Relaxed point defects in MgIrZn (Imma)

Each is one defect in a periodic cell, named by the atoms that it adds and removes. Nearby atoms may have rearranged, and its site needn't be the most stable one. Unless it was free, the lattice is the bulk crystal's, which may come from another functional.

One Mg vacancy (Ir16Mg15Zn16, net moment 0.2 μB), relaxed in r2SCAN:
47
Lattice="-9.8433 0 0 4.9217 -5.4919 6.9519 -4.9217 5.4919 6.9519" pbc="T T T"
Ir -9.844 0.026 0.05
Zn -8.62 1.373 1.85
Zn -11.067 1.373 1.85
Mg -4.922 -1.35 2.534
Mg 0 -1.346 2.524
Ir -7.255 -0.025 3.438
Ir -2.59 -0.026 3.437
Ir -7.383 -2.737 3.479
Ir -2.46 -2.736 3.479
Mg -4.922 1.373 4.496
Zn -8.614 -1.313 5.177
Zn -1.229 -1.312 5.176
Zn -11.073 4.058 5.176
Zn -8.614 4.059 5.177
Zn -6.149 -1.395 5.256
Zn -3.694 -1.395 5.257
Zn -13.538 4.141 5.257
Zn -6.149 4.141 5.256
Mg -7.778 1.373 5.763
Mg -2.065 1.373 5.761
Mg -2.448 -4.119 5.99
Mg 2.448 -4.119 5.99
Ir -0.001 -2.717 6.908
Ir -4.922 -2.772 7.002
Ir 0 -0.056 7.024
Ir -4.922 0.014 6.972
Ir -4.922 2.732 6.972
Ir -9.843 2.802 7.024
Mg -7.369 -1.345 7.898
Mg -2.474 -1.345 7.899
Mg -12.317 4.091 7.899
Mg -7.369 4.091 7.898
Zn -1.225 -4.119 8.618
Zn 1.225 -4.119 8.617
Zn -8.608 1.373 8.692
Zn -6.164 1.373 8.684
Zn -3.679 1.373 8.683
Zn -1.235 1.373 8.692
Mg -4.922 -1.4 9.476
Mg 0 -1.396 9.486
Ir -2.333 -2.721 10.39
Ir 2.332 -2.72 10.389
Ir -7.382 -0.01 10.43
Ir -2.461 -0.009 10.43
Mg -9.843 1.373 11.395
Mg -4.922 1.373 11.379
Ir -4.922 -0.029 13.859
